Relaxed structures from a DFT study of these cases:
- MoCl5 adsorbed on a full inhibitor layer of butanethiol (bound by BuSH → C4H9S* + ½ H2; 5.9 per nm²) on bare Mo(110)
- the reaction MoCl5 → MoCl4* + Cl* at a full inhibitor layer of butanethiol (bound by BuSH → C4H9S* + ½ H2; 5.9 per nm²) on bare Mo(110)
- the reaction [C4H9S]* + MoCl5 → Cl* + [C4H9S]MoCl4* at a full inhibitor layer of butanethiol (bound by BuSH → C4H9S* + ½ H2; 5.9 per nm²) on bare Mo(110)
- the reaction MoCl5 → MoCl5* (between the inhibitors) at a full inhibitor layer of butanethiol (bound by BuSH → C4H9S* + ½ H2; 5.9 per nm²) on bare Mo(110)
- MoCl5 adsorbed on a full inhibitor layer of butanethiol (bound by BuSH → C4H9S* + ½ H2; 5.9 per nm²), less one molecule per cell, on bare Mo(110)
- the reaction [C4H9S]* + MoCl5 → Cl* + [C4H9S]MoCl4* at a full inhibitor layer of butanethiol (bound by BuSH → C4H9S* + ½ H2; 5.9 per nm²), less one molecule per cell, on bare Mo(110)
- the reaction MoCl5 → MoCl5* (between the inhibitors) at a full inhibitor layer of butanethiol (bound by BuSH → C4H9S* + ½ H2; 5.9 per nm²), less one molecule per cell, on bare Mo(110)

They can include metastable forms and reference structures, such as a clean host or a free molecule. Learned potentials proposed many of the starting structures, and made any amorphous part.

A slab (C32H72Mo88S8), relaxed in r2SCAN+rVV10 with the first 44 atoms held:
200
Lattice="12.9631 0 0 -6.1003 11.8623 0 0 0 27.5" pbc="T T F"
Mo 6.482 0 6
Mo 9.15 0.539 6
Mo 11.819 1.078 6
Mo 1.525 1.618 6
Mo 4.194 2.157 6
Mo 6.863 2.696 6
Mo 9.532 3.235 6
Mo -0.762 3.774 6
Mo 1.906 4.314 6
Mo 4.575 4.853 6
Mo 7.244 5.392 6
Mo -3.05 5.931 6
Mo -0.381 6.47 6
Mo 2.288 7.01 6
Mo 4.957 7.549 6
Mo 7.625 8.088 6
Mo -2.669 8.627 6
Mo 0 9.166 6
Mo 2.669 9.706 6
Mo 5.338 10.245 6
Mo -4.957 10.784 6
Mo -2.288 11.323 6
Mo 0 0 8.223
Mo 2.669 0.539 8.223
Mo 5.338 1.078 8.223
Mo 8.007 1.618 8.223
Mo 10.676 2.157 8.223
Mo 0.381 2.696 8.223
Mo 3.05 3.235 8.223
Mo 5.719 3.774 8.223
Mo 8.388 4.314 8.223
Mo -1.906 4.853 8.223
Mo 0.763 5.392 8.223
Mo 3.431 5.931 8.223
Mo 6.1 6.47 8.223
Mo 8.769 7.01 8.223
Mo -1.525 7.549 8.223
Mo 1.144 8.088 8.223
Mo 3.813 8.627 8.223
Mo 6.482 9.166 8.223
Mo -3.813 9.706 8.223
Mo -1.144 10.245 8.223
Mo 1.525 10.784 8.223
Mo 4.194 11.323 8.223
Mo 11.79 1.098 10.416
Mo 1.551 1.604 10.433
Mo 6.843 2.708 10.446
Mo 1.887 4.339 10.432
Mo 7.26 5.369 10.42
Mo -3.045 5.951 10.442
Mo 2.309 7 10.436
Mo 7.6 8.095 10.436
Mo -2.655 8.613 10.445
Mo 0.007 9.167 10.447
Mo 5.347 10.228 10.441
Mo -4.958 10.781 10.44
Mo -2.304 11.346 10.42
Mo 9.137 0.532 10.477
Mo 4.188 2.158 10.466
Mo 9.533 3.236 10.512
Mo -0.771 3.767 10.451
Mo 4.557 4.861 10.452
Mo -0.388 6.464 10.504
Mo 4.971 7.558 10.46
Mo 2.658 9.714 10.458
Mo 0.408 11.861 10.473
Mo 12.922 0 12.536
Mo 0.392 2.703 12.549
Mo -3.797 9.683 12.547
Mo 5.297 1.061 12.598
Mo 3.086 3.241 12.631
Mo 8.398 4.301 12.61
Mo 0.849 5.408 12.602
Mo 3.423 5.891 12.619
Mo 6.127 6.464 12.587
Mo 8.775 6.98 12.575
Mo 1.187 8.045 12.612
Mo 3.823 8.623 12.589
Mo -1.177 10.267 12.553
Mo 4.198 11.321 12.603
Mo 10.671 2.124 12.652
Mo 5.737 3.81 12.65
Mo 6.507 9.194 12.749
Mo 2.587 0.49 12.755
Mo 7.976 1.625 12.76
Mo -1.891 4.869 12.755
Mo -1.482 7.585 12.752
Mo 1.467 10.736 12.769
S 8.876 0.12 14.427
S 3.843 1.811 14.397
S -0.934 3.335 14.397
S 5.256 7.775 14.389
S 0.01 9.259 14.359
S -5.004 10.84 14.351
S -2.834 6.499 14.476
S 7.185 3.317 14.552
H 1.623 4.121 15.291
H 0.638 5.55 15.523
H 7.779 5.414 15.552
C 7.805 4.393 15.943
C 0.92 4.593 15.993
H -2.601 8.317 16.008
H 0.998 0.591 16.081
C -0.304 3.715 16.111
H 8.846 4.111 16.122
C -5.238 11.37 16.12
C 3.712 2.068 16.231
H 9.918 2.146 16.185
C -2.957 7.295 16.15
C 5.727 7.832 16.186
H 6.811 7.977 16.182
C 0.008 9.652 16.182
H 0.304 10.702 16.225
C 8.751 0.346 16.261
H 3.57 5.158 16.335
H 6.678 11.169 16.348
H 7.763 0.782 16.431
H 3.873 3.14 16.358
H 8.932 7.333 16.351
H 5.15 9.881 16.412
H 2.682 1.837 16.511
H 1.924 8.782 16.516
H -1.032 9.575 16.511
H 5.721 1.47 16.593
H -0.082 2.745 16.565
H 2.689 6.64 16.613
H 5.501 6.842 16.591
H 10.82 0.732 16.678
H -1.122 4.188 16.652
H -3.266 10.823 16.741
H 2.69 11.208 16.702
C 9.855 1.239 16.797
H 4.552 0.206 16.917
H 5.912 4.518 16.939
H 0.589 7.725 16.918
H 3.937 8.737 16.93
C 5.014 8.93 16.941
C 4.731 1.281 17.024
H -1.166 6.472 17.002
C 0.931 8.763 16.981
C 2.921 5.668 17.054
H -4.492 9.637 17.146
C -4.296 10.714 17.101
C 6.947 4.247 17.182
C -2.23 6.558 17.249
C 1.65 4.864 17.303
H -2.622 5.536 17.313
H 6.922 3.198 17.498
H 1.897 3.911 17.788
H 0.992 5.398 18
H 3.486 5.834 17.975
H 7.497 6.16 17.993
C 9.616 1.601 18.262
H 8.726 2.235 18.327
C 7.453 5.117 18.329
H 1.869 0.543 18.417
H 10.987 3.276 18.429
C 5.505 9.041 18.381
H 6.599 9.112 18.386
C 1.022 9.195 18.443
C 4.724 1.673 18.5
H -1.978 8.254 18.543
H 1.45 10.203 18.493
C -4.431 11.33 18.491
H 4.845 2.759 18.579
H 8.483 4.83 18.571
C -2.399 7.245 18.598
H 5.185 11.168 18.6
H 9.382 0.693 18.828
H 11.708 1.723 18.838
H -3.469 7.374 18.799
H -5.469 11.243 18.828
H 6.805 1.213 18.9
H 3.746 1.446 18.936
C 10.792 2.317 18.912
H 2.851 8.122 18.908
H 5.263 8.115 18.917
H 0.011 9.281 18.858
H 3.822 10.187 19.129
C 4.913 10.24 19.108
H -2.466 10.73 19.175
H -0.395 11.749 19.244
C 5.815 0.972 19.296
H 1.387 7.245 19.316
C 1.839 8.237 19.3
H 5.555 5.303 19.36
H -0.692 6.303 19.548
C -3.504 10.696 19.516
C 6.588 5.016 19.577
C -1.755 6.467 19.737
H -3.762 9.647 19.679
H -2.223 5.486 19.851
H 10.604 2.51 19.97
H 6.573 3.993 19.962
H 5.264 10.307 20.14
H 5.796 1.258 20.35
H 1.915 8.588 20.331
H 6.956 5.669 20.372
H -3.555 11.208 20.478
H -1.846 6.995 20.689

A slab (C32Cl5H72Mo89S8, net moment 0.8 μB), relaxed in r2SCAN+rVV10 with the first 44 atoms held:
206
Lattice="12.9631 0 0 -6.1003 11.8623 0 0 0 30" pbc="T T F"
Mo 6.482 0 6
Mo 9.15 0.539 6
Mo 11.819 1.078 6
Mo 1.525 1.618 6
Mo 4.194 2.157 6
Mo 6.863 2.696 6
Mo 9.532 3.235 6
Mo -0.762 3.774 6
Mo 1.906 4.314 6
Mo 4.575 4.853 6
Mo 7.244 5.392 6
Mo -3.05 5.931 6
Mo -0.381 6.47 6
Mo 2.288 7.01 6
Mo 4.957 7.549 6
Mo 7.625 8.088 6
Mo -2.669 8.627 6
Mo 0 9.166 6
Mo 2.669 9.706 6
Mo 5.338 10.245 6
Mo -4.957 10.784 6
Mo -2.288 11.323 6
Mo 0 0 8.223
Mo 2.669 0.539 8.223
Mo 5.338 1.078 8.223
Mo 8.007 1.618 8.223
Mo 10.676 2.157 8.223
Mo 0.381 2.696 8.223
Mo 3.05 3.235 8.223
Mo 5.719 3.774 8.223
Mo 8.388 4.314 8.223
Mo -1.906 4.853 8.223
Mo 0.763 5.392 8.223
Mo 3.431 5.931 8.223
Mo 6.1 6.47 8.223
Mo 8.769 7.01 8.223
Mo -1.525 7.549 8.223
Mo 1.144 8.088 8.223
Mo 3.813 8.627 8.223
Mo 6.482 9.166 8.223
Mo -3.813 9.706 8.223
Mo -1.144 10.245 8.223
Mo 1.525 10.784 8.223
Mo 4.194 11.323 8.223
Mo 9.125 0.495 10.445
Mo 11.802 1.096 10.396
Mo 6.882 2.706 10.427
Mo 9.518 3.227 10.442
Mo 4.577 4.828 10.442
Mo 7.224 5.372 10.441
Mo -3.043 5.97 10.423
Mo 2.301 6.978 10.41
Mo 7.607 8.095 10.416
Mo 5.342 10.226 10.443
Mo -4.958 10.798 10.411
Mo -2.31 11.36 10.427
Mo 1.529 1.636 10.46
Mo 4.206 2.173 10.476
Mo -0.777 3.79 10.494
Mo 1.896 4.294 10.487
Mo -0.403 6.486 10.472
Mo 4.979 7.571 10.473
Mo -2.647 8.643 10.472
Mo -0.001 9.161 10.452
Mo 2.657 9.688 10.472
Mo 0.386 11.861 10.52
Mo 12.922 0.041 12.527
Mo 10.615 2.066 12.518
Mo 8.441 4.349 12.523
Mo -3.836 9.7 12.525
Mo 5.339 1.163 12.585
Mo 3.417 5.903 12.58
Mo 6.138 6.461 12.573
Mo 8.793 6.997 12.575
Mo 1.303 7.973 12.586
Mo 4.183 11.291 12.614
Mo 2.635 0.503 12.664
Mo 3.029 3.302 12.668
Mo -1.928 4.81 12.682
Mo 0.71 5.42 12.662
Mo -1.545 7.619 12.728
Mo 3.951 8.581 12.718
Mo 6.576 9.255 12.708
Mo -1.293 10.401 12.714
Mo 1.446 10.681 12.689
Mo 8.014 1.545 12.779
Mo 0.344 2.66 12.764
Mo 5.725 3.769 12.843
S -0.074 9.055 14.243
S -1.468 3.148 14.414
S 5.655 7.961 14.44
S -5.098 10.822 14.373
S 4.272 0.102 14.536
S 7.535 3.334 14.464
S 2.739 11.81 14.456
S -2.934 6.669 14.587
Cl 2.721 7.379 14.723
Mo 2.404 4.903 14.804
Cl 1.919 2.523 14.857
Cl 4.72 4.261 15.113
Cl 0.167 5.634 15.088
H 6.316 0.448 15.682
H 5.327 1.906 15.694
C 5.322 0.836 15.897
H 7.005 5.107 15.922
H -3.057 8.738 15.868
H 0.742 0.629 16.038
C 7.732 4.302 16.043
H 8.731 4.734 15.99
H 8.46 7.736 16.027
H 6.245 11.368 16.027
C -3.409 7.72 16.052
H 4.298 8.886 16.132
C -0.096 9.403 16.071
H 0.335 10.4 16.141
C -5.626 11.434 16.06
C 8.985 0.491 16.22
H 9.803 1.211 16.173
C 11.09 3.489 16.188
H -1.947 4.576 16.207
C 5.32 8.509 16.168
H 10.096 3.073 16.348
H 5.992 9.345 16.345
H -1.163 9.477 16.29
H 8.063 1.034 16.427
H 0.287 7.418 16.843
H 0.141 3.27 16.921
H 4.877 6.55 16.946
H 1.679 8.46 16.859
C 0.598 8.448 17.019
H 4.138 10.853 17.12
H 2.834 1.287 17.228
H 6.656 2.818 17.173
C -0.877 3.004 17.218
C 5.46 7.434 17.221
H 7.721 9.669 17.248
H 2.421 10.502 17.235
C 4.86 0.565 17.317
H -0.919 1.912 17.312
C 7.491 3.512 17.313
Cl 2.53 5.082 17.316
C -2.888 7.113 17.341
H -1.793 7.118 17.341
H 6.509 7.124 17.308
C -5.035 10.743 17.27
H -3.944 10.847 17.262
C 3.158 11.31 17.282
H 9.783 6.057 17.383
H -1.539 11.38 17.445
H 4.007 2.532 17.551
H 8.37 2.907 17.558
C 3.75 1.495 17.791
H 5.735 0.701 17.971
H 6.199 4.905 18.29
H -1.103 4.753 18.428
H 3.905 8.277 18.412
H 6.255 11.401 18.447
C 7.161 4.427 18.487
H 7.903 5.233 18.55
C 4.952 7.986 18.549
C 0.293 8.838 18.465
C -5.615 11.362 18.543
H 0.817 0.54 18.608
C -1.182 3.668 18.562
C -3.417 7.809 18.589
H 8.45 7.808 18.56
H -3.119 8.863 18.577
H -0.793 8.891 18.605
C 9.215 0.115 18.66
H 9.923 0.954 18.669
H 0.666 9.852 18.664
H 8.222 0.557 18.805
H 10.74 3.467 18.848
H 5.494 8.91 18.782
C 3.494 1.361 19.283
H 0.517 6.84 19.272
H 0.796 3.441 19.382
H 1.978 7.793 19.352
H 4.509 6.096 19.498
C 0.893 7.849 19.456
H 3.242 0.332 19.552
H 2.677 2.006 19.608
H 6.379 2.855 19.75
C -0.236 3.226 19.667
C 5.059 7.015 19.714
H 4.445 10.642 19.739
C 7.107 3.669 19.805
H 7.306 9.604 19.821
H 2.749 10.179 19.822
C -5.254 10.62 19.823
C 3.429 11.033 19.812
H 4.382 1.637 19.858
H -0.324 2.153 19.86
H 9.697 6.103 19.919
H 6.101 6.752 19.914
C -2.942 7.147 19.875
H -1.851 7.152 19.942
H -4.173 10.54 19.948
H 8.079 3.23 20.048
H 0.661 8.125 20.486
H -0.445 3.75 20.602
H 6.815 4.319 20.631
H 4.644 7.451 20.626
H -5.651 11.136 20.699
H -3.336 7.657 20.756
H 3.338 11.545 20.772

A slab (C32Cl5H72Mo89S8), relaxed in r2SCAN+rVV10 with the first 44 atoms held:
206
Lattice="12.9631 0 0 -6.1003 11.8623 0 0 0 30" pbc="T T F"
Mo 6.482 0 6
Mo 9.15 0.539 6
Mo 11.819 1.078 6
Mo 1.525 1.618 6
Mo 4.194 2.157 6
Mo 6.863 2.696 6
Mo 9.532 3.235 6
Mo -0.762 3.774 6
Mo 1.906 4.314 6
Mo 4.575 4.853 6
Mo 7.244 5.392 6
Mo -3.05 5.931 6
Mo -0.381 6.47 6
Mo 2.288 7.01 6
Mo 4.957 7.549 6
Mo 7.625 8.088 6
Mo -2.669 8.627 6
Mo 0 9.166 6
Mo 2.669 9.706 6
Mo 5.338 10.245 6
Mo -4.957 10.784 6
Mo -2.288 11.323 6
Mo 0 0 8.223
Mo 2.669 0.539 8.223
Mo 5.338 1.078 8.223
Mo 8.007 1.618 8.223
Mo 10.676 2.157 8.223
Mo 0.381 2.696 8.223
Mo 3.05 3.235 8.223
Mo 5.719 3.774 8.223
Mo 8.388 4.314 8.223
Mo -1.906 4.853 8.223
Mo 0.763 5.392 8.223
Mo 3.431 5.931 8.223
Mo 6.1 6.47 8.223
Mo 8.769 7.01 8.223
Mo -1.525 7.549 8.223
Mo 1.144 8.088 8.223
Mo 3.813 8.627 8.223
Mo 6.482 9.166 8.223
Mo -3.813 9.706 8.223
Mo -1.144 10.245 8.223
Mo 1.525 10.784 8.223
Mo 4.194 11.323 8.223
Mo 9.119 0.509 10.441
Mo 11.808 1.109 10.4
Mo 6.866 2.702 10.426
Mo 9.517 3.238 10.447
Mo 4.567 4.83 10.447
Mo 7.227 5.364 10.437
Mo -0.405 6.495 10.419
Mo 2.32 6.992 10.392
Mo 2.665 9.707 10.446
Mo 5.349 10.225 10.444
Mo -4.971 10.808 10.408
Mo -2.326 11.351 10.431
Mo 1.53 1.65 10.473
Mo 4.194 2.17 10.465
Mo -0.784 3.79 10.479
Mo 1.902 4.292 10.466
Mo -3.022 5.963 10.467
Mo 4.99 7.566 10.468
Mo 7.638 8.092 10.468
Mo -2.664 8.652 10.517
Mo 0.001 9.161 10.464
Mo 0.378 11.856 10.508
Mo 12.943 0.024 12.526
Mo 10.632 2.055 12.501
Mo 0.725 5.45 12.535
Mo 1.349 8.039 12.515
Mo 2.631 0.497 12.606
Mo 5.33 1.148 12.591
Mo 8.449 4.336 12.587
Mo 3.367 5.897 12.588
Mo 6.121 6.466 12.583
Mo 8.723 6.901 12.594
Mo -3.798 9.646 12.638
Mo 4.18 11.305 12.595
Mo 7.98 1.562 12.725
Mo 3.059 3.266 12.743
Mo 5.714 3.763 12.742
Mo -1.912 4.816 12.728
Mo 3.95 8.573 12.688
Mo 6.547 9.283 12.732
Mo -1.246 10.437 12.689
Mo 1.486 10.71 12.719
Mo 0.347 2.739 12.798
Mo -1.397 7.658 12.871
S 0.073 9.204 14.248
S 8.874 0.044 14.443
S -1.55 3.101 14.443
S -3.258 8.044 14.406
S 5.555 7.951 14.439
S 4.209 0.079 14.534
S 7.383 3.382 14.499
S -5.329 10.868 14.522
Mo 1.953 4.828 14.669
Cl -0.513 5.906 14.702
Cl 1.777 2.4 14.846
Cl 2.569 7.211 14.785
Cl 4.315 4.183 14.936
H 6.242 0.452 15.709
H 5.26 1.911 15.665
C 5.242 0.845 15.889
H 6.591 5.105 15.936
H 0.064 0.771 15.97
H 8.354 4.975 16.022
H 5.765 11.301 15.995
C 10.822 3.548 16.14
C 7.423 4.411 16.062
H -2.14 4.638 16.139
H 8.133 8.31 16.118
H 4.207 8.949 16.092
C -0.161 9.434 16.077
C 6.826 11.552 16.076
C 8.913 0.527 16.233
H 9.789 3.205 16.175
C -3.738 8.344 16.155
C 5.184 8.468 16.172
H -1.247 9.461 16.183
H 9.757 1.216 16.271
H 0.224 10.434 16.268
H 7.999 1.102 16.387
H 5.924 9.225 16.421
H -3.443 9.377 16.357
H 0.155 7.408 16.783
H 4.531 6.528 16.857
H 1.557 8.429 16.912
H 9.45 6.368 16.983
C 0.469 8.428 17.016
H 2.751 1.412 17.126
H -0.236 3.16 17.06
H 6.514 2.814 17.175
Cl 1.835 4.958 17.163
C -3.188 7.391 17.194
H -2.093 7.379 17.167
C 5.16 7.358 17.198
H 2.231 10.518 17.155
H 3.954 10.84 17.199
C 4.736 0.601 17.302
C -1.299 3.02 17.281
C 7.286 3.576 17.319
H 6.172 6.963 17.345
H -4.42 11.247 17.33
C 2.971 11.312 17.286
H 11.494 1.948 17.42
H 7.355 9.969 17.448
C -5.499 11.055 17.36
H -1.709 11.428 17.422
H 3.959 2.6 17.516
H 8.219 3.038 17.521
C 3.646 1.573 17.734
H 5.595 0.706 17.983
H 3.603 8.303 18.311
H -1.419 4.846 18.378
H 5.905 4.812 18.385
C 6.912 4.416 18.534
C 4.608 7.914 18.508
H -0.998 8.816 18.549
C 0.094 8.77 18.458
H 5.772 11.743 18.501
H 0.33 0.893 18.646
C -1.636 3.787 18.558
H 7.58 5.283 18.606
C -3.677 7.814 18.581
H 8.188 7.798 18.59
C 6.864 11.713 18.6
C 8.921 0.081 18.674
H 9.595 0.945 18.746
H 0.452 9.78 18.699
H 7.907 0.486 18.768
H 10.249 3.72 18.755
H 5.211 8.78 18.81
H -3.395 8.86 18.753
C 3.303 1.443 19.209
H 0.307 6.751 19.217
H 3.952 6.034 19.353
H 1.744 7.726 19.405
H 2.979 0.428 19.451
H 2.503 2.131 19.49
C 0.654 7.76 19.45
H 0.221 3.38 19.577
H 9.515 5.905 19.591
C 4.548 6.903 19.643
C -3.142 6.946 19.711
H -2.051 6.964 19.739
H 4.17 1.666 19.837
H 6.318 2.733 19.758
C -0.852 3.311 19.771
C 6.968 3.609 19.824
H 2.459 10.101 19.769
H 4.138 10.631 19.793
C 3.104 10.981 19.819
H 5.548 6.558 19.917
H 6.822 9.972 19.894
C 7.227 10.988 19.889
H -1.088 2.272 20.016
H 7.983 3.253 20.022
H -4.654 10.906 20.008
H 4.094 7.342 20.534
H 0.363 8.003 20.475
H -1.075 3.92 20.65
H 6.645 4.199 20.683
H -3.508 7.293 20.679
H 2.939 11.463 20.785
H 6.836 11.509 20.765

A slab (C32H72Mo88S8), relaxed in r2SCAN+rVV10 with the first 44 atoms held:
200
Lattice="12.9631 0 0 -6.1003 11.8623 0 0 0 27.5" pbc="T T F"
Mo 6.482 0 6
Mo 9.15 0.539 6
Mo 11.819 1.078 6
Mo 1.525 1.618 6
Mo 4.194 2.157 6
Mo 6.863 2.696 6
Mo 9.532 3.235 6
Mo -0.762 3.774 6
Mo 1.906 4.314 6
Mo 4.575 4.853 6
Mo 7.244 5.392 6
Mo -3.05 5.931 6
Mo -0.381 6.47 6
Mo 2.288 7.01 6
Mo 4.957 7.549 6
Mo 7.625 8.088 6
Mo -2.669 8.627 6
Mo 0 9.166 6
Mo 2.669 9.706 6
Mo 5.338 10.245 6
Mo -4.957 10.784 6
Mo -2.288 11.323 6
Mo 0 0 8.223
Mo 2.669 0.539 8.223
Mo 5.338 1.078 8.223
Mo 8.007 1.618 8.223
Mo 10.676 2.157 8.223
Mo 0.381 2.696 8.223
Mo 3.05 3.235 8.223
Mo 5.719 3.774 8.223
Mo 8.388 4.314 8.223
Mo -1.906 4.853 8.223
Mo 0.763 5.392 8.223
Mo 3.431 5.931 8.223
Mo 6.1 6.47 8.223
Mo 8.769 7.01 8.223
Mo -1.525 7.549 8.223
Mo 1.144 8.088 8.223
Mo 3.813 8.627 8.223
Mo 6.482 9.166 8.223
Mo -3.813 9.706 8.223
Mo -1.144 10.245 8.223
Mo 1.525 10.784 8.223
Mo 4.194 11.323 8.223
Mo 6.493 0.005 10.42
Mo 11.834 1.091 10.426
Mo 1.536 1.602 10.438
Mo 4.197 2.149 10.446
Mo 1.91 4.32 10.43
Mo 9.885 5.921 10.439
Mo 4.943 7.555 10.445
Mo 7.61 8.13 10.422
Mo 2.668 9.721 10.429
Mo 9.166 0.55 10.469
Mo 6.883 2.711 10.49
Mo 9.537 3.237 10.504
Mo -0.761 3.768 10.458
Mo 4.579 4.848 10.451
Mo 7.243 5.398 10.475
Mo -0.391 6.453 10.455
Mo 2.293 7.018 10.472
Mo -2.654 8.625 10.475
Mo -0.002 9.138 10.474
Mo 5.323 10.256 10.464
Mo -4.961 10.779 10.46
Mo -2.294 11.306 10.467
Mo 8.786 7.006 12.524
Mo 12.949 0.021 12.643
Mo 2.653 0.539 12.597
Mo 7.943 1.532 12.623
Mo 0.356 2.654 12.584
Mo 3.093 3.248 12.611
Mo 5.703 3.743 12.582
Mo -1.838 4.858 12.594
Mo 0.824 5.432 12.635
Mo 3.377 5.923 12.639
Mo 6.168 6.483 12.613
Mo 1.124 8.1 12.566
Mo 6.446 9.122 12.599
Mo -1.078 10.3 12.562
Mo 1.537 10.773 12.594
Mo 4.165 11.292 12.559
Mo 5.358 1.088 12.666
Mo 10.657 2.128 12.665
Mo 3.832 8.638 12.678
Mo -1.545 7.54 12.751
Mo -3.807 9.738 12.772
Mo 8.462 4.355 13.072
S -0.285 4.153 14.36
S 3.599 1.8 14.486
S 9.151 2.404 14.508
S 6.442 4.978 14.522
S 9.691 6.041 14.516
S -1.986 9.241 14.508
S 7.443 10.341 14.456
S 3.709 7.298 14.704
H 1.342 7.718 15.246
H 1.52 1.966 15.618
H 4.333 4.729 15.55
C 2.192 7.259 15.77
H -0.05 9.695 15.838
H 8.956 0.485 15.874
C 5.335 4.508 15.929
H 1.965 6.197 15.88
H 7.861 6.759 15.876
H 6.553 8.634 15.908
H -1.214 11.027 15.929
C 2.534 1.854 16.016
C 8.937 6.787 16.049
H -3.692 7.827 16.03
C -1.105 9.942 15.991
H 4.772 10.294 15.976
C 8.921 1.548 16.131
H 6.792 1.714 16.121
H 5.429 3.429 16.057
C 6.82 9.679 16.081
C -0.118 4.503 16.162
H -0.393 5.556 16.28
H 0.946 4.386 16.388
H -3.686 11.608 16.379
H 2.823 2.778 16.528
H 5.866 11.552 16.532
C 5.649 10.478 16.609
H 9.789 1.798 16.745
H 10.941 3.733 16.75
C 7.623 1.935 16.802
H -0.729 2.544 16.785
H 7.678 9.722 16.761
C 2.645 0.66 16.937
H 7.615 3.019 16.971
C -0.97 3.589 17.014
H 5.683 6.344 16.976
H 2.389 8.99 17.031
C 2.459 7.9 17.121
C 5.638 5.271 17.199
H 3.674 0.562 17.298
H 8.976 5.042 17.296
C 9.322 6.084 17.33
H -1.554 8.273 17.255
C -1.653 9.366 17.279
H -2.726 9.576 17.348
H -2.55 6.043 17.423
H 3.494 7.686 17.413
H 6.622 4.982 17.586
H 0.663 0.773 17.766
H 7.3 0.136 17.932
H 3.615 5.405 17.897
H 0.49 7.62 17.966
C 1.697 0.809 18.128
C 7.418 1.207 18.128
H 5.134 9.038 18.123
C 5.35 10.111 18.06
H 3.277 10.738 18.068
C 1.531 7.394 18.222
H 5.307 1.677 18.28
C 4.574 5.023 18.263
H 1.594 6.3 18.263
H 4.439 3.946 18.405
H 7.655 6.916 18.413
H 0.136 9.816 18.376
C -0.759 3.863 18.5
C -0.945 9.918 18.511
H 10.503 0.119 18.591
H 1.831 1.804 18.569
C 8.733 6.785 18.553
H -3.808 7.794 18.621
C 4.193 10.91 18.636
H -1.138 10.993 18.587
H 8.316 1.308 18.748
H 0.304 3.742 18.742
H -0.999 4.911 18.711
H 6.25 10.276 18.664
H -4.295 10.607 18.795
C 6.212 1.734 18.892
H 10.305 3.035 19.138
H 11.659 1.906 19.247
H 6.355 2.783 19.166
C -4.189 11.615 19.203
C 11.368 2.95 19.385
H 5.083 6.753 19.468
C 4.929 5.677 19.592
C 1.882 7.973 19.587
H 1.776 9.06 19.597
H -3.186 11.693 19.63
H -1.177 8.144 19.732
H 3.995 10.65 19.678
H 6.034 1.169 19.809
H 8.556 5.025 19.805
C 8.997 6.025 19.845
H 2.919 7.746 19.843
C -1.375 9.218 19.793
H 5.856 5.26 19.994
H -2.894 5.902 20.018
H -2.445 9.344 19.971
H -4.909 11.72 20.018
H 4.144 5.534 20.337
H -1.48 3.192 20.443
H 1.245 7.569 20.376
H 8.575 6.541 20.71
H -0.841 9.605 20.663
